Relaxed structures from a DFT study of a Ga vacancy near the interface of Al2O3 on GaN(0001)

They can include metastable forms and reference structures, such as a clean host or a free molecule. Learned potentials proposed many of the starting structures, and made any amorphous part.

A periodic cell (Al104Ga149H8N150O158, net moment 3 μB), relaxed in HSE06:
569
Lattice="11.037 11.47 0 -11.92 11.47 0 -0.3313 -0.3754 23.6772" pbc="T T T"
N -3.616 5.502 0.043
N 0.793 10.091 0.033
N -4.059 16.971 0.042
N 0.351 21.562 0.04
N 2.525 4.008 0.078
N -0.523 4.788 0.128
N -3.18 13.93 0.112
N 8.301 13.93 0.119
N 2.085 15.481 0.076
N -0.965 16.26 0.121
N 0.336 1.692 0.199
N 4.748 6.268 0.168
N -4.518 8.558 0.15
N 6.963 8.557 0.152
N -7.575 9.369 0.187
N 3.906 9.367 0.184
N -5.383 11.645 0.233
N 6.1 11.647 0.233
N -0.106 13.162 0.189
N 4.306 17.741 0.17
N 1.684 7.064 0.251
N -1.433 7.834 0.286
N -2.324 10.891 0.278
N 9.156 10.893 0.283
N 1.242 18.537 0.256
N -1.875 19.306 0.292
Ga -8.934 10.631 0.744
Ga 2.545 10.63 0.736
Ga -6.762 12.957 0.675
Ga 4.721 12.958 0.67
Ga -9.762 13.669 0.706
Ga 1.717 13.67 0.693
Ga -4.566 15.212 0.673
Ga 6.915 15.213 0.677
Ga -1.002 3.014 0.778
Ga 1.226 5.247 0.805
Ga -1.9 6.008 0.804
Ga -4.923 6.754 0.772
Ga 3.48 7.575 0.815
Ga 0.342 8.358 0.828
Ga -5.811 9.831 0.826
Ga 5.67 9.832 0.823
Ga -0.513 11.341 0.791
Ga -3.622 12.204 0.846
Ga -1.446 14.484 0.766
Ga -7.61 15.943 0.751
Ga 3.869 15.945 0.751
Ga 0.783 16.717 0.799
Ga -2.343 17.477 0.801
Ga -5.365 18.224 0.772
Ga 3.039 19.048 0.82
Ga -0.1 19.831 0.835
Ga -0.954 22.812 0.801
Ga -2.794 9.084 0.878
Ga 8.685 9.087 0.884
Ga 7.86 12.205 0.855
N 2.112 2.208 2.675
N -0.976 2.98 2.727
N 4.306 4.495 2.713
N 1.228 5.269 2.744
N -4.948 6.791 2.731
N 6.53 6.792 2.731
N 3.437 7.565 2.748
N -8.939 10.628 2.708
N 2.543 10.628 2.701
N -0.526 11.38 2.733
N 10.953 11.38 2.742
N -6.737 12.917 2.664
N 4.748 12.92 2.659
N 1.672 13.682 2.661
N -1.42 14.451 2.716
N -4.525 15.204 2.674
N 6.955 15.206 2.676
N 3.866 15.966 2.713
N 0.786 16.739 2.742
N -1.864 6.021 2.752
N 0.354 8.335 2.76
N -2.757 9.092 2.798
N 8.723 9.096 2.807
N -5.831 9.859 2.762
N 5.652 9.861 2.758
N -3.635 12.168 2.771
N 7.847 12.167 2.78
N -2.308 17.491 2.751
N 2.995 19.038 2.756
N -0.088 19.806 2.769
Ga -8.489 12.412 3.343
Ga 2.992 12.417 3.326
Ga -0.086 13.178 3.341
Ga -6.281 14.69 3.331
Ga 5.2 14.692 3.332
Ga 0.353 1.704 3.362
Ga 2.547 3.984 3.365
Ga -0.535 4.758 3.394
Ga -3.634 5.506 3.362
Ga 4.761 6.277 3.358
Ga 1.671 7.051 3.398
Ga -1.418 7.809 3.393
Ga -4.521 8.572 3.404
Ga 6.956 8.572 3.404
Ga -7.61 9.363 3.372
Ga 3.873 9.356 3.358
Ga 0.795 10.112 3.387
Ga -2.306 10.885 3.382
Ga 9.179 10.889 3.399
Ga -5.414 11.66 3.365
Ga 6.066 11.66 3.367
Ga -3.194 13.959 3.366
Ga 8.286 13.961 3.373
Ga 2.108 15.453 3.357
Ga -0.979 16.226 3.384
Ga -4.08 16.973 3.358
Ga 4.323 17.749 3.357
Ga 1.231 18.519 3.393
Ga -1.862 19.278 3.389
Ga 0.354 21.588 3.402
N 0.347 1.697 5.319
N 2.538 3.989 5.322
N -0.534 4.757 5.346
N -3.626 5.522 5.313
N 4.759 6.291 5.311
N 1.666 7.05 5.336
N -1.414 7.816 5.333
N -4.513 8.59 5.346
N 6.966 8.589 5.347
N -7.613 9.359 5.323
N 3.871 9.351 5.305
N 0.786 10.11 5.333
N -2.302 10.879 5.325
N 9.184 10.884 5.346
N -5.403 11.654 5.315
N 6.074 11.654 5.319
N -8.498 12.409 5.302
N 2.984 12.42 5.282
N -0.089 13.176 5.296
N -3.178 13.941 5.325
N 8.299 13.944 5.328
N -6.277 14.696 5.293
N 5.203 14.699 5.294
N 2.099 15.458 5.318
N -0.977 16.223 5.339
N -4.071 16.988 5.311
N 4.318 17.763 5.311
N 1.223 18.516 5.341
N -1.857 19.28 5.339
N 0.342 21.579 5.346
Ga 4.313 4.501 5.926
Ga -4.946 6.797 5.949
Ga 6.529 6.795 5.948
Ga 2.542 10.63 5.913
Ga -0.527 11.386 5.928
Ga -6.735 12.919 5.946
Ga 4.742 12.922 5.945
Ga -4.514 15.208 5.948
Ga 3.875 15.974 5.924
Ga -0.088 -0.079 5.992
Ga 2.103 2.207 5.975
Ga -0.968 2.972 5.981
Ga -4.069 3.744 5.951
Ga 1.226 5.275 6
Ga -1.862 6.038 5.976
Ga -8.046 7.57 5.95
Ga 3.427 7.567 5.952
Ga 0.347 8.332 6.039
Ga -2.729 9.09 5.971
Ga 8.745 9.094 5.971
Ga -5.844 9.87 5.957
Ga 5.63 9.869 5.957
Ga -8.935 10.632 5.973
Ga -3.631 12.15 5.956
Ga 7.846 12.155 5.961
Ga 1.664 13.675 5.964
Ga -1.409 14.435 5.972
Ga 0.783 16.734 5.984
Ga -2.31 17.497 5.962
Ga -0.097 19.795 5.985
N 2.76 10.707 7.825
N -0.687 11.555 7.846
N 2.096 2.198 7.935
N -0.961 2.956 7.941
N -4.066 3.743 7.9
N 4.315 4.507 7.87
N -1.881 6.023 7.923
N -4.942 6.813 7.894
N 6.54 6.81 7.894
N -8.054 7.575 7.9
N 3.428 7.565 7.904
N 0.333 8.26 7.925
N -2.722 9.085 7.922
N -5.849 9.88 7.905
N 5.636 9.876 7.907
N -8.947 10.629 7.922
N -11.996 11.377 7.948
N -3.638 12.141 7.911
N 7.849 12.142 7.914
N -6.749 12.921 7.893
N 4.735 12.931 7.897
N 1.658 13.685 7.935
N -1.401 14.435 7.937
N -4.505 15.209 7.898
N 3.871 15.987 7.869
N -2.314 17.496 7.913
N -0.095 19.786 7.939
N -3.154 20.563 7.921
N 1.226 5.256 7.969
N 0.775 16.736 7.958
Ga -2.741 2.458 8.536
Ga 2.569 3.98 8.542
Ga -6.71 6.304 8.489
Ga 4.765 6.293 8.488
Ga -4.502 8.612 8.513
Ga 6.983 8.61 8.51
Ga -7.617 9.365 8.537
Ga 6.068 11.671 8.549
Ga -3.183 13.922 8.532
Ga -6.286 14.703 8.5
Ga 5.198 14.716 8.501
Ga 2.132 15.465 8.544
Ga 0.347 1.674 8.625
Ga -0.571 4.761 8.573
Ga -3.633 5.533 8.556
Ga 1.651 7.097 8.576
Ga -1.372 7.812 8.582
Ga 3.871 9.326 8.554
Ga -10.69 10.087 8.61
Ga -2.316 10.852 8.582
Ga 9.193 10.883 8.573
Ga -5.418 11.671 8.55
Ga -8.501 12.402 8.58
Ga 2.98 12.446 8.61
Ga -0.072 13.183 8.649
Ga -1.016 16.232 8.575
Ga -4.077 16.996 8.552
Ga 1.235 18.532 8.573
Ga -1.854 19.262 8.581
N -6.697 6.321 10.413
N 4.782 6.318 10.414
N -4.487 8.67 10.447
N 6.994 8.662 10.442
N -6.288 14.724 10.427
N 5.188 14.729 10.426
N -2.741 2.457 10.474
N 2.603 3.969 10.506
N -3.672 5.531 10.521
N -1.414 7.743 10.548
N -7.626 9.376 10.478
N 3.852 9.372 10.488
N -2.268 10.883 10.521
N 9.217 10.886 10.522
N -5.436 11.719 10.499
N 6.044 11.716 10.498
N -8.522 12.394 10.536
N -3.178 13.927 10.469
N 2.158 15.448 10.508
N -1.043 16.221 10.55
N -4.103 17.001 10.515
N -1.848 19.224 10.536
N 0.344 1.636 10.624
N -0.605 4.742 10.555
N 1.699 7.018 10.575
N -10.676 10.02 10.575
N 2.953 12.4 10.555
N -0.093 13.119 10.633
N 1.257 18.502 10.558
N 0.804 9.994 10.932
Ga 1.225 5.205 11.004
Ga -4.53 15.189 11.045
Ga 0.782 16.692 11.005
Ga -1.006 2.93 11.139
Ga -4.089 3.72 11.05
Ga 4.376 4.553 11.069
Ga -4.966 6.874 11.069
Ga 6.514 6.867 11.064
Ga -7.987 7.589 11.083
Ga 3.485 7.577 11.092
Ga -2.7 9.099 11.094
Ga 8.777 9.11 11.087
Ga -5.847 9.922 11.06
Ga 5.643 9.917 11.052
Ga -1.454 14.414 11.142
Ga 3.937 16.03 11.074
Ga 2.122 2.211 11.201
Ga -8.939 10.614 11.206
Ga -3.649 12.148 11.162
Ga 7.84 12.144 11.163
Ga -6.776 12.992 11.162
Ga 4.717 12.998 11.166
Ga 1.686 13.695 11.23
Ga -0.102 19.71 11.249
Ga -1.953 6.013 11.269
Ga 0.32 8.164 11.296
Ga 2.588 10.623 11.253
Ga -11.988 11.273 11.29
Ga -0.552 11.31 11.295
Ga -2.386 17.495 11.269
H -3.588 12.107 12.701
H 7.873 12.106 12.703
O 1.092 5.016 12.841
O -4.886 7.398 12.832
O 6.602 7.382 12.828
O 0.648 16.509 12.835
O -7.591 7.511 12.884
O 3.898 7.503 12.89
O -2.388 8.968 12.926
O -6.148 9.999 12.876
O 5.357 9.978 12.872
O -7.121 13.402 12.938
O 4.374 13.413 12.93
O -4.606 14.84 12.868
O 6.872 14.846 12.875
O -7.157 16.238 12.919
O 4.315 16.248 12.924
O -2.836 20.434 12.917
O 1.838 2.446 13.043
O -1.088 2.997 13.081
O -2.447 6.138 13.138
O -0.227 10.721 13.099
O -8.922 10.838 13.092
O 2.6 10.864 13.139
O 1.391 13.944 13.065
O -1.534 14.483 13.075
O -2.878 17.605 13.133
O -0.686 22.183 13.089
O 0.219 7.826 13.207
O -0.212 19.33 13.161
Al -3.328 7.68 13.663
Al -6.318 14.77 13.742
Al 5.155 14.779 13.745
Al -3.763 19.143 13.66
Al 0.508 3.572 13.787
Al -6.178 8.387 13.804
Al 5.318 8.362 13.804
Al 0.049 15.077 13.794
Al -2.76 2.904 13.883
Al 4.038 6.065 13.917
Al -7.315 10.894 13.939
Al 4.213 10.864 13.942
Al -3.205 14.374 13.886
Al 3.587 17.549 13.917
Al 0.392 17.856 13.939
Al 0.838 6.351 13.96
Al -0.896 9.197 14.082
Al -1.344 20.682 14.063
Al -10.349 11.143 14.303
Al 1.15 11.159 14.337
Al -9.078 13.866 14.527
Al 2.367 13.894 14.568
O -3.268 12.8 14.746
O -0.297 5.22 14.837
O 2.44 6.185 14.761
O 6.981 8.612 14.848
O 8.2 12.803 14.751
O -0.735 16.708 14.822
O 1.985 17.676 14.758
Al -2.146 5.738 14.916
O -4.507 8.625 14.852
Al -2.584 17.208 14.917
O -7.224 9.422 14.973
O 4.288 9.406 14.98
O -6.389 11.94 15.011
O 5.067 11.95 15.016
O -7.795 15.048 15.003
O 3.666 15.064 15.012
O -6.391 6.868 15.055
O 5.098 6.851 15.056
O -1.842 7.625 15.111
O -2.275 19.094 15.102
O 0.414 0.786 15.173
O -2.519 4.022 15.18
O 0.714 9.64 15.245
O -2.028 10.247 15.215
O 9.445 10.253 15.211
O -8.877 12.214 15.221
O -0.04 12.266 15.168
O -5.259 14.445 15.219
O 6.198 14.451 15.229
O -2.944 15.489 15.182
O 0.266 21.103 15.233
O 2.558 12.255 15.275
O 1.358 3.138 15.354
Al -1.785 11.974 15.373
Al 9.699 11.98 15.363
O 0.88 14.637 15.375
Al -4.898 12.641 15.586
Al 6.567 12.647 15.586
O -3.954 5.946 15.67
O -4.388 17.408 15.666
Al -3.509 9.639 15.937
Al 7.97 9.636 15.933
Al -4.977 7.328 16.122
Al 6.51 7.319 16.124
Al -4.022 4.224 16.292
Al -4.455 15.688 16.292
Al 2.429 6.488 16.507
O -4.213 11.096 16.549
O 7.246 11.086 16.54
Al -7.42 12.308 16.499
Al 4.039 12.318 16.509
Al 1.976 17.96 16.509
Al 0.625 1.977 16.634
Al -0.162 5.07 16.637
Al 0.171 13.437 16.643
Al -0.602 16.52 16.625
Al -7.413 9.156 16.66
Al 4.078 9.154 16.667
Al -7.575 15.422 16.731
Al 3.905 15.433 16.739
O -1.154 1.457 16.829
O -8.902 8.218 16.84
O 2.592 8.216 16.838
O -1.601 12.903 16.848
O 0.75 6.505 16.878
Al 0.976 9.088 16.893
O 0.306 17.945 16.902
Al 0.532 20.578 16.888
O -1.75 5.827 16.966
Al -1.867 7.609 17.026
O -2.187 17.29 16.958
Al -2.299 19.074 17.022
O -3.512 8.281 17.084
O 7.974 8.275 17.079
O -5.77 12.902 17.2
O 5.702 12.9 17.202
O -6.157 8.054 17.35
O -8.104 13.831 17.294
O 3.377 13.846 17.311
O 3.231 5.21 17.415
O 5.332 8.047 17.352
O -0.712 8.896 17.441
O -5.998 15.981 17.373
O 5.481 15.99 17.381
O 2.792 16.691 17.418
O -1.151 20.367 17.436
O 0.002 3.561 17.508
O -7.505 10.751 17.459
O 3.974 10.751 17.459
O -0.475 15.016 17.52
O -2.974 3.821 17.774
O -3.414 15.289 17.775
Al -1.927 2.455 18.024
Al -2.352 13.933 18.032
Al -4.768 11.834 18.071
Al 6.702 11.823 18.064
O -10.424 12.866 18.122
O 1.048 12.86 18.123
O 1.55 9.85 18.476
O -9.931 9.858 18.474
Al -2.418 5.356 18.7
O 8.051 12.643 18.743
Al -2.857 16.826 18.698
O -3.426 12.657 18.757
O -1.785 7.22 19.005
Al -8.616 13.795 18.983
Al 2.876 13.803 19.002
O -2.223 18.683 18.996
Al -6.414 7.684 19.066
Al 5.07 7.679 19.069
Al -1.21 9.304 19.122
Al -1.647 20.78 19.116
O -5.575 10.797 19.245
O 5.905 10.79 19.246
Al 1.084 11.448 19.206
Al -10.393 11.453 19.208
Al -6.028 16.109 19.2
Al 5.452 16.116 19.207
O -0.636 11.017 19.321
O -1.078 22.496 19.312
Al 0.307 3.468 19.381
O 2.134 3.677 19.358
O -0.77 4.962 19.444
Al 2.928 5.32 19.377
O -6.832 6.017 19.424
O 4.648 6.013 19.42
O -7.741 8.817 19.423
O 3.742 8.812 19.421
O -2.801 10.121 19.363
O 8.681 10.118 19.366
Al -7.393 10.655 19.356
Al 4.086 10.652 19.357
Al -0.134 14.935 19.391
O 1.692 15.151 19.355
Al 2.484 16.797 19.376
O -0.927 2.202 19.498
O 1.67 6.643 19.455
O -1.362 13.666 19.514
O -1.215 16.427 19.46
O 1.228 18.118 19.462
O -8.532 12.075 19.599
O 2.95 12.074 19.598
O -3.941 5.204 19.712
Al 1.938 8.446 19.652
Al -2.064 11.972 19.682
Al 9.413 11.974 19.681
O -7.114 14.748 19.678
O 4.373 14.752 19.688
O -4.385 16.674 19.707
Al 1.492 19.922 19.652
Al -0.201 6.665 19.817
Al -0.642 18.136 19.814
O -4.992 8.103 19.942
O 6.491 8.101 19.945
Al -4.372 9.692 19.87
Al 7.11 9.69 19.873
O 0.11 8.499 20.083
O -0.335 19.973 20.08
O -10.344 11.192 21.138
O 1.14 11.188 21.135
O 0.533 3.627 21.31
O 3.046 5.137 21.303
O -7.508 10.625 21.322
O 3.973 10.621 21.319
O 0.095 15.098 21.313
O 2.605 16.609 21.303
O -2.608 12.1 21.413
O 8.872 12.103 21.413
O -5.19 13.572 21.351
O 6.293 13.573 21.357
O -9.447 8.657 21.47
O 2.037 8.651 21.469
O -8.518 13.756 21.549
O 2.959 13.757 21.542
O -6.115 16.248 21.535
O 5.365 16.253 21.538
O -2.515 3.86 21.591
O -0.703 6.315 21.555
O -4.242 9.759 21.638
O 7.241 9.759 21.64
Al -6.682 14.419 21.564
Al 4.801 14.423 21.569
O -2.959 15.33 21.588
O -1.142 17.792 21.557
Al -3.876 5.134 21.659
O -3.463 6.924 21.728
O -6.656 7.648 21.746
O 4.827 7.644 21.745
O -1.454 9.262 21.739
Al -8.76 11.928 21.678
Al 2.721 11.926 21.673
Al -4.319 16.602 21.654
O -3.901 18.393 21.728
O -1.893 20.736 21.747
Al 0.474 9.594 21.763
Al 0.031 21.068 21.769
Al 2.233 3.645 21.864
Al -0.871 4.52 21.924
Al -4.853 8.072 21.891
Al 6.63 8.07 21.893
Al -3.577 13.608 21.903
Al 7.905 13.61 21.911
Al 1.794 15.118 21.864
Al -1.314 15.994 21.913
Al 4.477 5.897 21.985
Al -7.822 9.008 22.01
Al 3.661 9.005 22.007
Al 4.035 17.372 21.986
Al -1.854 7.526 22.139
Al -2.717 10.477 22.138
Al 8.764 10.479 22.142
Al -2.293 18.999 22.144
H -0.461 12.767 22.848
H -0.018 1.297 22.858
H 1.348 6.713 22.91
H -5.681 11.238 22.892
H 5.808 11.241 22.892
H 0.907 18.19 22.915
N 2.653 11.986 23.647
N -8.829 11.986 23.653
N -6.663 14.339 23.654
N 4.817 14.342 23.653
